Relaxed structures from a DFT study of 1,3-butadiene adsorbed on α-cristobalite SiO2(101) with 4.9 single silanols per nm²

They can include metastable forms and reference structures, such as a clean host or a free molecule. Learned potentials proposed many of the starting structures, and made any amorphous part.

A slab (C4H22O64Si32), relaxed in r2SCAN+rVV10 with the first 40 atoms held:
122
Lattice="12.8567 0 0 -2.0524 12.6918 0 0 0 29" pbc="T T F"
H 7.08 2.814 5
H 3.353 5.987 5
H -0.375 9.16 5
H 8.755 12.333 5
H 1.73 0.184 5.474
H 10.859 3.357 5.474
H 7.132 6.53 5.474
H 3.405 9.703 5.474
O 5.86 1.102 6.332
O 2.133 4.275 6.332
O 11.262 7.448 6.332
O 7.535 10.621 6.332
Si 6.589 2.542 6.355
Si 2.862 5.715 6.355
Si -0.866 8.888 6.355
Si 8.264 12.061 6.355
Si 2.254 0.294 6.843
O 9.267 0.518 6.773
Si 11.383 3.467 6.843
O 5.539 3.691 6.773
Si 7.656 6.64 6.843
O 1.812 6.864 6.773
Si 3.929 9.813 6.843
O 10.941 10.037 6.773
O 0 2.816 6.898
O 9.129 5.989 6.898
O 5.402 9.162 6.898
O 1.675 12.335 6.898
Si 5.232 0.017 7.345
O 2.383 1.84 7.29
Si 1.505 3.19 7.345
O 11.512 5.013 7.29
Si 10.634 6.363 7.345
O 7.785 8.186 7.29
Si 6.907 9.536 7.345
O 4.058 11.358 7.29
O 7.806 2.577 7.414
O 4.078 5.75 7.414
O 0.351 8.923 7.414
O 9.48 12.096 7.414
Si 10.775 11.237 7.849
Si 9.108 1.72 7.852
O 10.408 2.677 7.862
Si 5.377 4.89 7.852
O 6.679 5.847 7.863
Si 1.65 8.066 7.853
O 2.953 9.02 7.865
O -0.774 12.187 7.866
O 5.27 0.643 8.83
O 1.535 3.829 8.825
O 10.67 7.011 8.819
O 6.901 10.168 8.832
O 5.187 4.301 9.345
O 10.534 10.662 9.338
O 8.937 1.154 9.354
O 1.453 7.506 9.358
O 0.114 2.136 10.238
O 9.194 5.344 10.204
Si 4.612 0.399 10.278
Si 0.877 3.565 10.268
Si 9.987 6.755 10.252
O 5.459 8.536 10.299
Si 6.256 9.948 10.294
O 1.762 11.678 10.251
O 3.59 1.611 10.594
O -0.154 4.762 10.607
O 8.972 7.96 10.588
O 5.26 11.166 10.653
Si 9.418 1.38 10.885
Si 5.667 4.519 10.877
Si 1.921 7.698 10.896
Si 11.046 10.841 10.861
O -0.34 10.194 11.009
O 10.886 0.761 11.138
O 7.143 3.917 11.119
O 3.389 7.083 11.139
O 5.773 6.088 11.231
O 9.543 2.95 11.251
O 2.017 9.256 11.324
Si 1.177 10.638 11.342
O -1.664 12.398 11.262
O 5.753 0.412 11.419
Si 12.44 1.102 11.377
O 2.036 3.592 11.397
Si 8.686 4.312 11.353
O 11.143 6.754 11.386
Si 4.936 7.459 11.397
O 7.443 9.949 11.393
Si 3.36 2.728 11.745
Si -0.396 5.89 11.743
Si 8.747 9.068 11.75
O 8.36 0.629 11.837
O 4.625 3.732 11.834
O 0.869 6.897 11.838
O 10.029 10.055 11.843
Si 5.059 12.298 11.805
O -0.172 1.781 12.839
O 8.9 5.026 12.806
O 1.321 11.411 12.769
O 5.108 8.061 12.895
H 0.742 1.755 13.158
O 3.019 1.99 13.158
H 9.795 4.965 13.168
O -0.744 5.183 13.169
H 8.67 7.394 13.233
H 6.01 8.238 13.188
O 8.426 8.324 13.161
H 3.406 1.116 13.288
H -0.362 4.316 13.343
O 4.955 11.667 13.286
H 1.028 10.908 13.546
H 4.223 11.077 13.495
H 0.095 8.461 13.754
H 2.586 8.438 14.065
C 0.028 9.12 14.614
C 2.478 9.12 14.905
H -0.96 9.439 14.92
H 4.559 9.256 15.228
C 1.13 9.505 15.275
C 3.57 9.566 15.534
H 1.034 10.157 16.141
H 3.493 10.248 16.375

A slab (C4H22O64Si32), relaxed in r2SCAN+rVV10 with the first 40 atoms held:
122
Lattice="12.8567 0 0 -2.0524 12.6918 0 0 0 29" pbc="T T F"
H 7.08 2.814 5
H 3.353 5.987 5
H -0.375 9.16 5
H 8.755 12.333 5
H 1.73 0.184 5.474
H 10.859 3.357 5.474
H 7.132 6.53 5.474
H 3.405 9.703 5.474
O 5.86 1.102 6.332
O 2.133 4.275 6.332
O 11.262 7.448 6.332
O 7.535 10.621 6.332
Si 6.589 2.542 6.355
Si 2.862 5.715 6.355
Si -0.866 8.888 6.355
Si 8.264 12.061 6.355
Si 2.254 0.294 6.843
O 9.267 0.518 6.773
Si 11.383 3.467 6.843
O 5.539 3.691 6.773
Si 7.656 6.64 6.843
O 1.812 6.864 6.773
Si 3.929 9.813 6.843
O 10.941 10.037 6.773
O 0 2.816 6.898
O 9.129 5.989 6.898
O 5.402 9.162 6.898
O 1.675 12.335 6.898
Si 5.232 0.017 7.345
O 2.383 1.84 7.29
Si 1.505 3.19 7.345
O 11.512 5.013 7.29
Si 10.634 6.363 7.345
O 7.785 8.186 7.29
Si 6.907 9.536 7.345
O 4.058 11.358 7.29
O 7.806 2.577 7.414
O 4.078 5.75 7.414
O 0.351 8.923 7.414
O 9.48 12.096 7.414
Si 9.1 1.718 7.851
O 10.408 2.668 7.866
Si 5.379 4.893 7.853
O 6.681 5.849 7.863
Si 1.65 8.065 7.855
O 2.954 9.019 7.864
Si 10.779 11.241 7.854
O -0.772 12.191 7.864
O 5.25 0.649 8.828
O 1.541 3.804 8.835
O 10.658 6.995 8.829
O 6.941 10.178 8.822
O 8.854 1.144 9.34
O 5.2 4.33 9.355
O 1.455 7.506 9.36
O 10.577 10.698 9.364
O 0.071 2.139 10.243
O 9.238 5.285 10.232
O 5.471 8.493 10.201
Si 6.257 9.908 10.25
O 1.751 11.67 10.249
Si 4.588 0.398 10.273
Si 0.881 3.545 10.281
Si 9.999 6.715 10.269
O 3.573 1.602 10.619
O -0.135 4.762 10.598
O 8.96 7.903 10.615
O 5.231 11.105 10.586
Si 9.362 1.311 10.868
Si 5.67 4.538 10.893
Si 1.922 7.698 10.901
Si 11.038 10.874 10.906
O 10.835 0.677 11.008
O 7.141 3.927 11.141
O 3.402 7.101 11.133
O -0.341 10.273 11.132
O 9.495 2.866 11.284
O 5.785 6.104 11.281
O 2.024 9.26 11.308
O 5.752 0.4 11.395
Si 12.348 1.118 11.362
O 2.029 3.549 11.417
Si 8.696 4.265 11.38
O 11.158 6.739 11.398
Si 4.948 7.479 11.36
O 7.412 9.909 11.383
Si 1.203 10.647 11.387
O -1.726 12.422 11.371
Si 8.729 9.042 11.742
Si 5.01 12.215 11.747
O 8.338 0.515 11.838
Si 3.376 2.722 11.783
O 4.61 3.766 11.829
Si -0.374 5.874 11.75
O 0.883 6.89 11.841
O 10.003 10.035 11.826
O 12.489 1.92 12.769
O 8.934 4.963 12.835
O 5.17 8.213 12.804
O 1.375 11.354 12.849
H 3.084 1.065 13.237
O 3.247 2.014 13.232
H -0.376 4.224 13.248
H 9.842 4.925 13.165
O -0.708 5.127 13.158
H 6.064 8.147 13.167
O 8.382 8.349 13.176
H 4.9 10.522 13.204
H 2.277 11.393 13.196
O 4.688 11.463 13.156
H 8.742 7.472 13.346
H -0.222 1.4 13.576
H 7.547 11.011 14.069
H 9.983 10.991 14.177
C 8.087 11.796 14.581
C 9.422 11.792 14.651
H -0.739 12.152 14.735
H 7.497 12.588 15.029
C 12.248 0.13 15.313
C 0.73 0.203 15.271
H 1.273 0.996 15.77
H 11.685 0.888 15.854

A slab (C4H22O64Si32), relaxed in r2SCAN+rVV10 with the first 40 atoms held:
122
Lattice="12.8567 0 0 -2.0524 12.6918 0 0 0 29" pbc="T T F"
H 7.08 2.814 5
H 3.353 5.987 5
H -0.375 9.16 5
H 8.755 12.333 5
H 1.73 0.184 5.474
H 10.859 3.357 5.474
H 7.132 6.53 5.474
H 3.405 9.703 5.474
O 5.86 1.102 6.332
O 2.133 4.275 6.332
O 11.262 7.448 6.332
O 7.535 10.621 6.332
Si 6.589 2.542 6.355
Si 2.862 5.715 6.355
Si -0.866 8.888 6.355
Si 8.264 12.061 6.355
Si 2.254 0.294 6.843
O 9.267 0.518 6.773
Si 11.383 3.467 6.843
O 5.539 3.691 6.773
Si 7.656 6.64 6.843
O 1.812 6.864 6.773
Si 3.929 9.813 6.843
O 10.941 10.037 6.773
O 0 2.816 6.898
O 9.129 5.989 6.898
O 5.402 9.162 6.898
O 1.675 12.335 6.898
Si 5.232 0.017 7.345
O 2.383 1.84 7.29
Si 1.505 3.19 7.345
O 11.512 5.013 7.29
Si 10.634 6.363 7.345
O 7.785 8.186 7.29
Si 6.907 9.536 7.345
O 4.058 11.358 7.29
O 7.806 2.577 7.414
O 4.078 5.75 7.414
O 0.351 8.923 7.414
O 9.48 12.096 7.414
Si 1.646 8.065 7.847
Si 9.105 1.718 7.855
O 10.408 2.674 7.864
Si 5.376 4.892 7.854
O 6.68 5.845 7.865
O 2.954 9.014 7.867
Si 10.782 11.239 7.852
O -0.773 12.195 7.862
O 5.26 0.652 8.827
O 1.545 3.835 8.821
O 10.645 6.996 8.829
O 6.944 10.156 8.834
O 1.404 7.487 9.335
O 8.916 1.149 9.356
O 5.17 4.329 9.355
O 10.611 10.674 9.354
O 0.085 2.156 10.207
O 1.801 11.643 10.248
Si 4.613 0.382 10.275
Si 0.87 3.571 10.255
O 9.216 5.335 10.274
Si 9.998 6.755 10.286
O 5.508 8.489 10.264
Si 6.301 9.903 10.289
O 3.576 1.572 10.623
O -0.152 4.769 10.595
O 8.991 7.964 10.64
O 5.279 11.111 10.616
Si 9.399 1.349 10.892
Si 5.653 4.512 10.89
Si 1.927 7.658 10.852
Si -1.759 10.889 10.885
O 3.397 7.011 10.996
O 10.878 0.747 11.117
O 7.127 3.898 11.097
O -0.29 10.27 11.129
O 9.504 2.912 11.284
O 5.757 6.067 11.319
Si 4.914 7.446 11.348
O 2.068 9.212 11.271
O -1.637 12.456 11.264
O 5.778 0.411 11.396
Si 12.421 1.131 11.358
O 2.027 3.577 11.388
Si 8.663 4.287 11.388
O 11.18 6.763 11.391
O 7.452 9.911 11.42
Si 1.262 10.608 11.381
O 8.364 0.546 11.843
Si 3.344 2.71 11.752
O 4.614 3.707 11.838
Si -0.374 5.883 11.751
O 0.911 6.87 11.838
Si 8.805 9.094 11.796
O 10.044 10.129 11.835
Si 5.045 12.236 11.759
O -0.223 1.848 12.81
O 5.051 8.199 12.784
O 8.791 4.954 12.865
O 1.496 11.276 12.85
H 0.671 1.789 13.172
O 2.995 2.013 13.183
H 9.682 5.066 13.218
O -0.678 5.156 13.173
H 2.398 11.207 13.195
O 4.695 11.513 13.176
H -0.436 4.226 13.254
O 8.714 8.431 13.265
H 5.082 10.643 13.327
H 3.376 1.144 13.353
H 8.222 7.609 13.352
H 4.634 7.737 13.527
H 2.615 5.788 13.568
H 1.667 8.011 14.191
C 3.323 5.898 14.383
H 4.021 5.086 14.546
C 2.409 8.108 14.98
C 3.316 6.992 15.158
H 1.752 10.029 15.574
C 2.45 9.216 15.728
H 4.031 7.075 15.976
H 3.179 9.329 16.522

A slab (C4H22O64Si32), relaxed in r2SCAN+rVV10 with the first 40 atoms held:
122
Lattice="12.8567 0 0 -2.0524 12.6918 0 0 0 29" pbc="T T F"
H 7.08 2.814 5
H 3.353 5.987 5
H -0.375 9.16 5
H 8.755 12.333 5
H 1.73 0.184 5.474
H 10.859 3.357 5.474
H 7.132 6.53 5.474
H 3.405 9.703 5.474
O 5.86 1.102 6.332
O 2.133 4.275 6.332
O 11.262 7.448 6.332
O 7.535 10.621 6.332
Si 6.589 2.542 6.355
Si 2.862 5.715 6.355
Si -0.866 8.888 6.355
Si 8.264 12.061 6.355
Si 2.254 0.294 6.843
O 9.267 0.518 6.773
Si 11.383 3.467 6.843
O 5.539 3.691 6.773
Si 7.656 6.64 6.843
O 1.812 6.864 6.773
Si 3.929 9.813 6.843
O 10.941 10.037 6.773
O 0 2.816 6.898
O 9.129 5.989 6.898
O 5.402 9.162 6.898
O 1.675 12.335 6.898
Si 5.232 0.017 7.345
O 2.383 1.84 7.29
Si 1.505 3.19 7.345
O 11.512 5.013 7.29
Si 10.634 6.363 7.345
O 7.785 8.186 7.29
Si 6.907 9.536 7.345
O 4.058 11.358 7.29
O 7.806 2.577 7.414
O 4.078 5.75 7.414
O 0.351 8.923 7.414
O 9.48 12.096 7.414
Si 1.647 8.065 7.847
Si 9.105 1.718 7.855
O 10.408 2.674 7.864
Si 5.376 4.892 7.854
O 6.68 5.845 7.865
O 2.954 9.015 7.866
Si 10.782 11.239 7.852
O -0.774 12.195 7.862
O 5.261 0.655 8.826
O 1.542 3.836 8.82
O 10.642 6.995 8.83
O 6.941 10.152 8.835
O 1.409 7.489 9.336
O 8.916 1.149 9.356
O 5.166 4.332 9.356
O 10.608 10.674 9.354
O 0.074 2.161 10.204
O 1.789 11.653 10.239
Si 4.606 0.389 10.271
Si 0.862 3.574 10.252
O 9.192 5.344 10.267
Si 9.984 6.758 10.282
O 5.489 8.502 10.275
Si 6.293 9.909 10.29
O 3.574 1.584 10.614
O -0.161 4.775 10.587
O 8.984 7.973 10.631
O 5.278 11.126 10.608
Si 9.392 1.357 10.892
Si 5.643 4.519 10.893
Si 1.92 7.669 10.858
Si 11.09 10.894 10.885
O 3.386 7.017 11.019
O 10.87 0.754 11.127
O 7.114 3.9 11.106
O -0.297 10.275 11.133
O 9.497 2.922 11.275
O 5.749 6.075 11.318
O 2.062 9.225 11.267
O -1.645 12.461 11.261
O 5.767 0.413 11.397
Si 12.415 1.137 11.358
O 2.015 3.579 11.387
Si 8.651 4.294 11.385
O 11.158 6.755 11.395
Si 4.905 7.453 11.36
O 7.443 9.916 11.423
Si 1.255 10.62 11.376
Si 3.334 2.714 11.749
Si -0.386 5.885 11.745
O 8.353 0.56 11.843
O 4.599 3.718 11.841
O 0.887 6.887 11.83
Si 8.797 9.099 11.792
O 10.035 10.135 11.834
Si 5.038 12.244 11.756
O -0.221 1.855 12.809
O 5.053 8.198 12.799
O 1.49 11.302 12.839
O 8.787 4.962 12.861
H 0.676 1.8 13.166
O 2.985 2.005 13.173
H -0.441 4.223 13.244
H 9.679 5.075 13.212
O -0.674 5.156 13.169
H 2.388 11.227 13.189
O 4.696 11.512 13.17
H 3.356 1.131 13.334
H 8.225 7.602 13.342
O 8.709 8.428 13.259
H 5.09 10.644 13.315
H 4.681 7.705 13.548
H 2.297 6.282 13.902
H 0.777 8.207 14.15
H 4.355 5.103 14.49
C 2.955 6.684 14.669
C 1.433 8.591 14.924
C 4.084 6.03 14.981
C 2.54 7.931 15.278
H 1.15 9.522 15.395
H 4.753 6.4 15.751
H 3.184 8.332 16.058
